Relaxed structures from a DFT study of the Σ3 (111)[1-10] symmetric tilt grain boundary in bcc Fe

They can include metastable forms and reference structures, such as a clean host or a free molecule. Learned potentials proposed many of the starting structures, and made any amorphous part.

One form of the boundary (Fe30, net moment 80 μB), relaxed in r2SCAN:
{"group": "P6_3/mmc", "cell": {"a": 4.054, "c": 25.292}, "sites": [["Fe", "2b", 0, 0, 0.25], ["Fe", "4e", 0, 0, 0.0491], ["Fe", "4e", 0, 0, 0.1482], ["Fe", "4f", "1/3", "2/3", 0.0828], ["Fe", "4f", "1/3", "2/3", 0.1844], ["Fe", "4f", "1/3", "2/3", 0.5157], ["Fe", "4f", "1/3", "2/3", 0.6123], ["Fe", "4f", "1/3", "2/3", 0.7057]]}

One form of the boundary (Fe64, net moment 170.4 μB), relaxed in r2SCAN:
64
Lattice="6.0808 -3.5107 0 2.0269 3.5107 0 0 0 26.9337" pbc="T T T"
Fe 3.04 -1.755 0.436
Fe 1.015 1.754 0.463
Fe 5.072 -2.928 1.226
Fe 3.037 0.587 1.247
Fe 1.002 -0.579 2.134
Fe 5.079 -0.592 2.096
Fe 3.03 -1.749 2.909
Fe 1.026 1.748 3.042
Fe 5.029 -2.903 3.608
Fe 3.085 0.56 3.674
Fe 5.11 -0.61 4.639
Fe 0.976 -0.563 4.665
Fe 3.038 -1.754 5.494
Fe 5.075 -2.93 5.883
Fe 3.048 0.581 5.991
Fe 7.091 -1.754 6.38
Fe 1.056 -0.61 7.235
Fe 5.029 -0.563 7.209
Fe 5.112 -2.951 8.2
Fe 3.002 0.607 8.266
Fe 3.053 -1.763 8.832
Fe 7.084 -1.749 8.965
Fe 5.056 -0.579 9.74
Fe 1.025 -0.592 9.778
Fe 5.064 -2.924 10.627
Fe 3.045 0.583 10.648
Fe 3.042 -1.756 11.411
Fe 1.013 1.756 11.438
Fe 5.068 -0.586 12.243
Fe 1.013 -0.585 12.254
Fe 5.067 -2.925 13.098
Fe 3.041 0.585 13.087
Fe 3.041 -1.756 13.903
Fe 7.092 -1.754 13.93
Fe 1.009 -0.583 14.693
Fe 5.071 -0.587 14.714
Fe 5.079 -2.932 15.601
Fe 3.028 0.592 15.563
Fe 3.051 -1.762 16.376
Fe 7.082 -1.748 16.509
Fe 1.052 -0.607 17.075
Fe 5.023 -0.56 17.14
Fe 5.105 -2.947 18.131
Fe 2.998 0.61 18.106
Fe 3.043 -1.757 18.961
Fe 1.006 -0.581 19.35
Fe 5.06 -0.581 19.458
Fe 1.016 1.754 19.846
Fe 5.025 -2.901 20.702
Fe 3.078 0.563 20.676
Fe 0.969 -0.56 21.667
Fe 5.106 -0.607 21.732
Fe 3.028 -1.748 22.298
Fe 1.024 1.749 22.432
Fe 5.055 -2.919 23.245
Fe 3.052 0.579 23.206
Fe 1.017 -0.587 24.094
Fe 5.063 -0.583 24.115
Fe 3.039 -1.754 24.878
Fe 1.014 1.755 24.905
Fe 5.068 -2.926 25.721
Fe 3.04 0.586 25.71
Fe 1.014 -0.586 26.565
Fe 5.067 -0.585 26.554

One form of the boundary (Fe88, net moment 236.5 μB), relaxed in r2SCAN:
88
Lattice="6.0808 3.5107 0 -6.0808 3.5107 0 0 0 24.8679" pbc="T T T"
Fe -2.031 4.683 0.004
Fe -4.062 3.505 0.786
Fe 0.007 3.507 0.787
Fe 4.054 3.521 0.786
Fe 2.078 2.311 1.675
Fe -2.028 2.4 1.692
Fe -0.053 5.823 1.692
Fe 0.001 1.173 2.262
Fe 2.025 4.678 2.262
Fe -2.031 4.683 2.605
Fe -4.153 3.457 3.264
Fe 0.094 3.457 3.265
Fe 4.05 3.623 3.264
Fe -0.006 1.17 4.524
Fe 2.39 2.131 4.524
Fe -2.03 2.775 4.524
Fe 2.024 4.686 4.524
Fe -0.377 5.637 4.524
Fe -4.153 3.457 5.784
Fe 0.094 3.457 5.783
Fe 4.05 3.623 5.784
Fe -2.031 4.683 6.443
Fe 0.001 1.173 6.786
Fe 2.025 4.678 6.786
Fe 2.078 2.311 7.373
Fe -2.028 2.4 7.356
Fe -0.053 5.823 7.356
Fe -4.062 3.505 8.261
Fe 0.007 3.507 8.261
Fe 4.054 3.521 8.261
Fe -2.031 4.683 9.043
Fe 0.004 1.173 9.152
Fe 2.026 4.676 9.152
Fe 2.038 2.334 9.925
Fe -2.027 2.353 9.888
Fe -0.011 5.845 9.888
Fe -4.055 3.508 10.741
Fe 0 3.511 10.741
Fe 4.055 3.513 10.741
Fe 0.011 1.176 11.594
Fe -2.038 4.687 11.557
Fe 2.027 4.669 11.594
Fe -2.026 2.345 12.33
Fe -0.004 5.848 12.33
Fe 2.031 2.338 12.438
Fe -4.054 3.5 13.22
Fe -0.007 3.515 13.221
Fe 4.062 3.516 13.22
Fe 0.053 1.199 14.126
Fe 2.028 4.621 14.126
Fe -2.078 4.71 14.109
Fe -2.025 2.343 14.695
Fe -0.001 5.848 14.695
Fe 2.031 2.338 15.039
Fe -4.05 3.398 15.698
Fe -0.094 3.565 15.699
Fe 4.153 3.564 15.698
Fe 0.377 1.385 16.958
Fe -2.024 2.335 16.958
Fe 2.03 4.247 16.958
Fe -2.39 4.89 16.958
Fe 0.006 5.852 16.958
Fe -4.05 3.398 18.218
Fe -0.094 3.565 18.217
Fe 4.153 3.564 18.218
Fe 2.031 2.338 18.877
Fe -2.025 2.343 19.22
Fe -0.001 5.848 19.22
Fe 0.053 1.199 19.79
Fe 2.028 4.621 19.79
Fe -2.078 4.71 19.807
Fe -4.054 3.5 20.695
Fe -0.007 3.515 20.695
Fe 4.062 3.516 20.695
Fe 2.031 2.338 21.477
Fe -2.026 2.345 21.586
Fe -0.004 5.848 21.586
Fe 0.011 1.176 22.322
Fe 2.027 4.669 22.322
Fe -2.038 4.687 22.359
Fe -4.055 3.508 23.175
Fe 0 3.511 23.175
Fe 4.055 3.513 23.175
Fe 2.038 2.334 23.99
Fe -2.027 2.353 24.028
Fe -0.011 5.845 24.028
Fe 0.004 1.173 24.764
Fe 2.026 4.676 24.764

The cleaved cell (Fe88, net moment 238.6 μB), relaxed in r2SCAN:
88
Lattice="6.0808 3.5107 0 -6.0808 3.5107 0 0 0 37.8679" pbc="T T F"
Fe -0.005 1.181 7.104
Fe 2.017 4.684 7.104
Fe 2.189 2.25 7.744
Fe -2.037 2.543 7.734
Fe -0.179 5.763 7.734
Fe -4.179 3.45 8.502
Fe 0.107 3.452 8.499
Fe 4.046 3.653 8.503
Fe -2.036 4.689 9.224
Fe -0.006 1.179 9.416
Fe 2.019 4.686 9.416
Fe 2.045 2.333 10.2
Fe -2.035 2.377 10.186
Fe -0.034 5.844 10.185
Fe -4.067 3.513 11.013
Fe -0.003 3.515 11.012
Fe 4.048 3.525 11.014
Fe -2.037 4.689 11.823
Fe -0.004 1.179 11.866
Fe 2.019 4.684 11.866
Fe 2.026 2.343 12.686
Fe -2.034 2.353 12.653
Fe -0.012 5.854 12.653
Fe -4.06 3.514 13.483
Fe -0.008 3.518 13.482
Fe 4.05 3.518 13.483
Fe 0.005 1.182 14.339
Fe -2.044 4.693 14.326
Fe 2.021 4.674 14.339
Fe -2.032 2.347 15.088
Fe -0.006 5.856 15.089
Fe 2.023 2.345 15.198
Fe -4.059 3.504 15.968
Fe -0.015 3.521 15.968
Fe 4.059 3.521 15.968
Fe 0.048 1.205 16.872
Fe 2.023 4.625 16.872
Fe -2.083 4.716 16.864
Fe -2.031 2.346 17.446
Fe -0.005 5.855 17.448
Fe 2.025 2.344 17.794
Fe -4.056 3.4 18.45
Fe -0.1 3.57 18.45
Fe 4.151 3.571 18.45
Fe 0.366 1.383 19.707
Fe -2.026 2.34 19.709
Fe 2.028 4.261 19.707
Fe -2.39 4.892 19.701
Fe 0.002 5.853 19.712
Fe -4.05 3.398 20.966
Fe -0.095 3.568 20.965
Fe 4.155 3.565 20.966
Fe 2.03 2.34 21.609
Fe -2.022 2.338 21.965
Fe 0.005 5.85 21.971
Fe 0.058 1.2 22.538
Fe 2.033 4.617 22.538
Fe -2.076 4.71 22.535
Fe -4.049 3.497 23.436
Fe -0.004 3.516 23.436
Fe 4.07 3.513 23.436
Fe 2.033 2.338 24.215
Fe -2.021 2.338 24.328
Fe 0.006 5.849 24.337
Fe 0.018 1.175 25.081
Fe -2.032 4.685 25.08
Fe 2.034 4.665 25.081
Fe -4.05 3.503 25.904
Fe 0.005 3.513 25.904
Fe 4.067 3.508 25.904
Fe 2.035 2.338 26.712
Fe -2.019 2.338 26.753
Fe 0.008 5.848 26.786
Fe 0.012 1.172 27.55
Fe -2.025 4.679 27.549
Fe 2.037 4.672 27.55
Fe -4.052 3.503 28.387
Fe 0.007 3.516 28.387
Fe 4.07 3.504 28.387
Fe 2.036 2.338 29.25
Fe -2.018 2.338 29.268
Fe 0.008 5.848 29.401
Fe 0.014 1.257 29.974
Fe -2.099 4.638 29.974
Fe 2.111 4.629 29.974
Fe -4.163 3.434 30.763
Fe 4.186 3.443 30.764
Fe 0.002 3.648 30.763

The cleaved cell (Fe88, net moment 238.6 μB), relaxed in r2SCAN:
88
Lattice="6.0808 3.5107 0 -6.0808 3.5107 0 0 0 37.8679" pbc="T T F"
Fe 4.051 2.616 7.163
Fe -3.279 3.963 7.163
Fe -0.781 3.964 7.162
Fe 0.001 1.175 7.722
Fe 2.025 4.681 7.722
Fe -2.029 2.348 8.541
Fe 2.033 2.339 8.549
Fe -0.006 5.852 8.541
Fe -4.108 3.481 9.337
Fe 0.052 3.483 9.335
Fe 4.054 3.576 9.337
Fe -2.028 4.684 9.909
Fe 0.001 1.174 10.172
Fe 2.026 4.681 10.172
Fe 2.056 2.325 10.997
Fe -2.028 2.377 10.983
Fe -0.031 5.836 10.983
Fe -4.069 3.503 11.813
Fe 0.012 3.506 11.812
Fe 4.055 3.531 11.813
Fe 0.003 1.175 12.638
Fe -2.032 4.686 12.573
Fe 2.026 4.679 12.638
Fe -2.028 2.354 13.444
Fe -0.01 5.848 13.444
Fe 2.036 2.337 13.478
Fe -4.056 3.51 14.277
Fe -0.002 3.514 14.276
Fe 4.055 3.516 14.277
Fe 0.011 1.179 15.122
Fe -2.039 4.69 15.112
Fe 2.026 4.67 15.122
Fe -2.027 2.344 15.879
Fe -0.002 5.853 15.879
Fe 2.028 2.342 15.99
Fe -4.054 3.501 16.757
Fe -0.011 3.519 16.757
Fe 4.064 3.519 16.757
Fe 0.053 1.203 17.658
Fe 2.026 4.622 17.658
Fe -2.081 4.714 17.652
Fe -2.027 2.344 18.237
Fe -0.002 5.853 18.237
Fe 2.027 2.343 18.59
Fe -4.054 3.398 19.24
Fe -0.1 3.57 19.241
Fe 4.153 3.57 19.24
Fe 0.361 1.38 20.495
Fe -2.027 2.341 20.501
Fe 2.027 4.267 20.495
Fe -2.386 4.89 20.49
Fe 0.001 5.854 20.501
Fe -4.053 3.396 21.758
Fe -0.1 3.571 21.759
Fe 4.155 3.57 21.758
Fe 2.028 2.342 22.393
Fe -2.026 2.342 22.756
Fe 0.001 5.853 22.756
Fe 0.055 1.203 23.323
Fe 2.028 4.62 23.323
Fe -2.08 4.714 23.322
Fe -4.053 3.5 24.241
Fe -0.01 3.518 24.241
Fe 4.065 3.519 24.241
Fe 2.028 2.342 25.009
Fe -2.026 2.342 25.119
Fe 0.001 5.852 25.119
Fe 0.011 1.177 25.863
Fe -2.036 4.688 25.863
Fe 2.028 4.671 25.863
Fe -4.053 3.508 26.719
Fe -0.003 3.514 26.719
Fe 4.058 3.514 26.719
Fe -2.026 2.342 27.54
Fe 2.028 2.342 27.492
Fe 0.001 5.853 27.54
Fe 0.006 1.174 28.35
Fe -2.031 4.685 28.35
Fe 2.028 4.677 28.35
Fe -4.053 3.505 29.292
Fe -0.005 3.516 29.291
Fe 4.061 3.515 29.292
Fe 2.026 2.343 29.917
Fe -2.025 2.342 29.963
Fe 0.001 5.852 29.963
Fe 0.015 1.179 30.706
Fe -2.041 4.691 30.703
Fe 2.029 4.667 30.706
